Relaxed structures: Y3PtIn5

In Y3PtIn5, one In atom in 15 (9-fold site) was replaced by Zn, Ge or Hg. All runs used one cell of 27 atoms, in which the atoms and the lattice relaxed.

Y3PtIn5 (P31m), relaxed in r2SCAN:
{"group": "P31m", "cell": {"a": 7.487, "c": 4.456}, "sites": [["In", "2b", "1/3", "2/3", 0.5002], ["In", "3c", 0, 0.7592, 0.4999], ["Pt", "1a", 0, 0, 0.9999], ["Y", "3c", 0, 0.3964, 0]]}

Y3PtIn5 (P31m), relaxed in PBEsol:
{"group": "P31m", "cell": {"a": 7.421, "c": 4.399}, "sites": [["In", "2b", "1/3", "2/3", 0.5003], ["In", "3c", 0, 0.7585, 0.4998], ["Pt", "1a", 0, 0, 0.9999], ["Y", "3c", 0, 0.3979, 0.0001]]}

Y3PtIn5 (P31m), relaxed in r2SCAN+rVV10:
{"group": "P31m", "cell": {"a": 7.452, "c": 4.436}, "sites": [["In", "2b", "1/3", "2/3", 0.4999], ["In", "3c", 0, 0.2409, 0.5001], ["Pt", "1a", 0, 0, 0], ["Y", "3c", 0, 0.6025, 0]]}

Y3PtIn5 (P31m), relaxed in HSE12s:
{"group": "P31m", "cell": {"a": 7.472, "c": 4.471}, "sites": [["In", "2b", "1/3", "2/3", 0.5002], ["In", "3c", 0, 0.7603, 0.4999], ["Pt", "1a", 0, 0, 0.9999], ["Y", "3c", 0, 0.3984, 0]]}

Y3PtIn5 (P31m), relaxed in HSE06:
{"group": "P31m", "cell": {"a": 7.471, "c": 4.465}, "sites": [["In", "2b", "1/3", "2/3", 0.5001], ["In", "3c", 0, 0.7598, 0.4999], ["Pt", "1a", 0, 0, 0.9999], ["Y", "3c", 0, 0.3984, 0]]}

Zn substituting for In (9-fold site) in Y3PtIn5 (P31m), 1 in 15, relaxed in r2SCAN:
{"group": "R3", "cell": {"a": 12.879, "c": 13.368}, "sites": [["In", "3a", 0, 0, 0.5002], ["In", "3a", 0, 0, 0.833], ["In", "9b", 0.0005, 0.6687, 0.4999], ["In", "9b", 0.0768, 0.2428, 0.1664], ["In", "9b", 0.0773, 0.2532, 0.5007], ["In", "9b", 0.0793, 0.4938, 0.4998], ["Pt", "9b", 0.0015, 0.3335, 0.0001], ["Y", "9b", 0.197, 0.1309, 0.0025], ["Y", "9b", 0.1971, 0.1311, 0.3308], ["Y", "9b", 0.2006, 0.7358, 0.3332], ["Zn", "3a", 0, 0, 0.1665]]}

Zn substituting for In (9-fold site) in Y3PtIn5 (P31m), 1 in 15, relaxed in PBEsol:
{"group": "R3", "cell": {"a": 12.77, "c": 13.191}, "sites": [["In", "3a", 0, 0, 0.5001], ["In", "3a", 0, 0, 0.8332], ["In", "9b", 0.0004, 0.6688, 0.4999], ["In", "9b", 0.0768, 0.2428, 0.1664], ["In", "9b", 0.0776, 0.2528, 0.5008], ["In", "9b", 0.0796, 0.4944, 0.4997], ["Pt", "9b", 0.0017, 0.3336, 0.0001], ["Y", "9b", 0.1968, 0.1317, 0.3308], ["Y", "9b", 0.1969, 0.1314, 0.0024], ["Y", "9b", 0.2003, 0.735, 0.3333], ["Zn", "3a", 0, 0, 0.1664]]}

Zn substituting for In (9-fold site) in Y3PtIn5 (P31m), 1 in 15, relaxed in r2SCAN+rVV10:
{"group": "R3", "cell": {"a": 12.82, "c": 13.307}, "sites": [["In", "3a", 0, 0, 0.5003], ["In", "3a", 0, 0, 0.833], ["In", "9b", 0.0005, 0.6687, 0.4999], ["In", "9b", 0.0768, 0.2429, 0.1663], ["In", "9b", 0.0773, 0.2531, 0.5007], ["In", "9b", 0.0794, 0.494, 0.4998], ["Pt", "9b", 0.0015, 0.3335, 0.0001], ["Y", "9b", 0.1966, 0.1312, 0.0025], ["Y", "9b", 0.1967, 0.1314, 0.3308], ["Y", "9b", 0.2002, 0.735, 0.3332], ["Zn", "3a", 0, 0, 0.1665]]}

Zn substituting for In (9-fold site) in Y3PtIn5 (P31m), 1 in 15, relaxed in HSE12s:
{"group": "R3", "cell": {"a": 12.872, "c": 13.404}, "sites": [["In", "3a", 0, 0, 0.5], ["In", "3a", 0, 0, 0.8333], ["In", "9b", 0.0005, 0.6686, 0.4999], ["In", "9b", 0.0767, 0.2443, 0.1664], ["In", "9b", 0.077, 0.2534, 0.5005], ["In", "9b", 0.0792, 0.4932, 0.4999], ["Pt", "9b", 0.001, 0.3334, 0.0001], ["Y", "9b", 0.1971, 0.1318, 0.0022], ["Y", "9b", 0.1972, 0.1319, 0.3311], ["Y", "9b", 0.2001, 0.7344, 0.3332], ["Zn", "3a", 0, 0, 0.1666]]}

Zn substituting for In (9-fold site) in Y3PtIn5 (P31m), 1 in 15, relaxed in HSE06:
{"group": "R3", "cell": {"a": 12.868, "c": 13.385}, "sites": [["In", "3a", 0, 0, 0.5001], ["In", "3a", 0, 0, 0.8332], ["In", "9b", 0.0005, 0.6686, 0.4999], ["In", "9b", 0.0768, 0.2439, 0.1664], ["In", "9b", 0.0771, 0.2532, 0.5006], ["In", "9b", 0.0793, 0.4935, 0.4999], ["Pt", "9b", 0.0011, 0.3334, 0.0001], ["Y", "9b", 0.1969, 0.1317, 0.0022], ["Y", "9b", 0.1969, 0.1319, 0.3311], ["Y", "9b", 0.2, 0.7344, 0.3332], ["Zn", "3a", 0, 0, 0.1666]]}

Ge substituting for In (9-fold site) in Y3PtIn5 (P31m), 1 in 15, relaxed in r2SCAN:
{"group": "R3", "cell": {"a": 12.917, "c": 13.285}, "sites": [["Ge", "3a", 0, 0, 0.1665], ["In", "3a", 0, 0, 0.5004], ["In", "3a", 0, 0, 0.8331], ["In", "9b", 0.0009, 0.6675, 0.5001], ["In", "9b", 0.0802, 0.494, 0.4992], ["In", "9b", 0.0804, 0.4946, 0.8329], ["In", "9b", 0.0804, 0.4946, 0.1677], ["Pt", "9b", 0.0025, 0.334, 0], ["Y", "9b", 0.1969, 0.1301, 0.0034], ["Y", "9b", 0.197, 0.1306, 0.3299], ["Y", "9b", 0.2008, 0.7363, 0.3335]]}

Ge substituting for In (9-fold site) in Y3PtIn5 (P31m), 1 in 15, relaxed in PBEsol:
{"group": "R3", "cell": {"a": 12.809, "c": 13.106}, "sites": [["Ge", "3a", 0, 0, 0.1665], ["In", "3a", 0, 0, 0.5009], ["In", "3a", 0, 0, 0.8328], ["In", "9b", 0.0009, 0.6674, 0.5001], ["In", "9b", 0.0804, 0.4945, 0.4991], ["In", "9b", 0.0806, 0.4949, 0.1677], ["In", "9b", 0.0811, 0.2522, 0.1663], ["Pt", "9b", 0.0026, 0.3342, 0], ["Y", "9b", 0.1962, 0.1309, 0.3301], ["Y", "9b", 0.1962, 0.1303, 0.0032], ["Y", "9b", 0.2004, 0.7352, 0.3335]]}

Ge substituting for In (9-fold site) in Y3PtIn5 (P31m), 1 in 15, relaxed in r2SCAN+rVV10:
{"group": "R3", "cell": {"a": 12.862, "c": 13.22}, "sites": [["Ge", "3a", 0, 0, 0.4999], ["In", "3a", 0, 0, 0.1664], ["In", "3a", 0, 0, 0.8338], ["In", "9b", 0.0009, 0.6675, 0.8334], ["In", "9b", 0.0802, 0.4941, 0.8325], ["In", "9b", 0.0804, 0.4947, 0.5011], ["In", "9b", 0.0805, 0.4947, 0.1663], ["Pt", "9b", 0.0026, 0.3341, 0.3333], ["Y", "9b", 0.1966, 0.131, 0.6633], ["Y", "9b", 0.1966, 0.1304, 0.3366], ["Y", "9b", 0.2005, 0.7356, 0.6668]]}

Ge substituting for In (9-fold site) in Y3PtIn5 (P31m), 1 in 15, relaxed in HSE12s:
{"group": "R3", "cell": {"a": 12.89, "c": 13.323}, "sites": [["Ge", "3a", 0, 0, 0.1665], ["In", "3a", 0, 0, 0.5003], ["In", "3a", 0, 0, 0.8332], ["In", "9b", 0.0009, 0.6674, 0.5], ["In", "9b", 0.0798, 0.4932, 0.4992], ["In", "9b", 0.08, 0.494, 0.1677], ["In", "9b", 0.0802, 0.494, 0.833], ["Pt", "9b", 0.0026, 0.3341, 0], ["Y", "9b", 0.1963, 0.1309, 0.0033], ["Y", "9b", 0.1964, 0.1314, 0.33], ["Y", "9b", 0.2, 0.7348, 0.3334]]}

Ge substituting for In (9-fold site) in Y3PtIn5 (P31m), 1 in 15, relaxed in HSE06:
{"group": "R3", "cell": {"a": 12.891, "c": 13.306}, "sites": [["Ge", "3a", 0, 0, 0.4998], ["In", "3a", 0, 0, 0.1665], ["In", "3a", 0, 0, 0.8337], ["In", "9b", 0.0008, 0.6673, 0.8334], ["In", "9b", 0.08, 0.4936, 0.8325], ["In", "9b", 0.0802, 0.4943, 0.5011], ["In", "9b", 0.0804, 0.4943, 0.1663], ["Pt", "9b", 0.0026, 0.3341, 0.3333], ["Y", "9b", 0.1964, 0.1309, 0.3366], ["Y", "9b", 0.1965, 0.1314, 0.6634], ["Y", "9b", 0.2001, 0.7349, 0.6668]]}

Hg substituting for In (9-fold site) in Y3PtIn5 (P31m), 1 in 15, relaxed in r2SCAN:
{"group": "R3", "cell": {"a": 12.946, "c": 13.36}, "sites": [["Hg", "3a", 0, 0, 0.4999], ["In", "3a", 0, 0, 0.1669], ["In", "3a", 0, 0, 0.8332], ["In", "9b", 0.0007, 0.6655, 0.5], ["In", "9b", 0.0789, 0.253, 0.8336], ["In", "9b", 0.0802, 0.4943, 0.8334], ["In", "9b", 0.0803, 0.2515, 0.4997], ["Pt", "9b", 0.0002, 0.3341, 0], ["Y", "9b", 0.1988, 0.1312, 0.6646], ["Y", "9b", 0.1991, 0.1313, 0.3353], ["Y", "9b", 0.2012, 0.1319, 0]]}

Hg substituting for In (9-fold site) in Y3PtIn5 (P31m), 1 in 15, relaxed in PBEsol:
{"group": "R3", "cell": {"a": 12.839, "c": 13.186}, "sites": [["Hg", "3a", 0, 0, 0.1666], ["In", "3a", 0, 0, 0.4995], ["In", "3a", 0, 0, 0.8339], ["In", "9b", 0.0007, 0.6655, 0.1666], ["In", "9b", 0.0792, 0.2527, 0.5003], ["In", "9b", 0.0805, 0.2514, 0.1664], ["In", "9b", 0.0805, 0.4947, 0.5001], ["Pt", "9b", 0, 0.3338, 0.6667], ["Y", "9b", 0.1989, 0.132, 0.3314], ["Y", "9b", 0.1992, 0.1319, 0.0018], ["Y", "9b", 0.2005, 0.1325, 0.6666]]}

Hg substituting for In (9-fold site) in Y3PtIn5 (P31m), 1 in 15, relaxed in r2SCAN+rVV10:
{"group": "R3", "cell": {"a": 12.884, "c": 13.304}, "sites": [["Hg", "3a", 0, 0, 0.5], ["In", "3a", 0, 0, 0.1671], ["In", "3a", 0, 0, 0.833], ["In", "9b", 0.0006, 0.6654, 0.5], ["In", "9b", 0.0789, 0.2529, 0.8335], ["In", "9b", 0.0803, 0.4943, 0.8335], ["In", "9b", 0.0804, 0.2516, 0.4997], ["Pt", "9b", 0.0003, 0.3334, 0.3334], ["Y", "9b", 0.1985, 0.1317, 0.6646], ["Y", "9b", 0.1989, 0.1315, 0.3354], ["Y", "9b", 0.2004, 0.1326, 0.9999]]}

Hg substituting for In (9-fold site) in Y3PtIn5 (P31m), 1 in 15, relaxed in HSE12s:
{"group": "R3", "cell": {"a": 12.929, "c": 13.396}, "sites": [["Hg", "3a", 0, 0, 0.1667], ["In", "3a", 0, 0, 0.4999], ["In", "3a", 0, 0, 0.8335], ["In", "9b", 0.0007, 0.6656, 0.1667], ["In", "9b", 0.0785, 0.2534, 0.5002], ["In", "9b", 0.0797, 0.2516, 0.1664], ["In", "9b", 0.0799, 0.4936, 0.5001], ["Pt", "9b", 0.0003, 0.3329, 0], ["Y", "9b", 0.1985, 0.132, 0.3315], ["Y", "9b", 0.1986, 0.1323, 0.0017], ["Y", "9b", 0.2004, 0.1327, 0.6666]]}

Hg substituting for In (9-fold site) in Y3PtIn5 (P31m), 1 in 15, relaxed in HSE06:
{"group": "R3", "cell": {"a": 12.927, "c": 13.377}, "sites": [["Hg", "3a", 0, 0, 0.5], ["In", "3a", 0, 0, 0.1668], ["In", "3a", 0, 0, 0.8333], ["In", "9b", 0.0007, 0.6656, 0.5], ["In", "9b", 0.0786, 0.2532, 0.8335], ["In", "9b", 0.0799, 0.2514, 0.4997], ["In", "9b", 0.0801, 0.4939, 0.8334], ["Pt", "9b", 0.0003, 0.333, "1/3"], ["Y", "9b", 0.1983, 0.1319, 0.6648], ["Y", "9b", 0.1985, 0.1321, 0.3352], ["Y", "9b", 0.2004, 0.1327, 0]]}
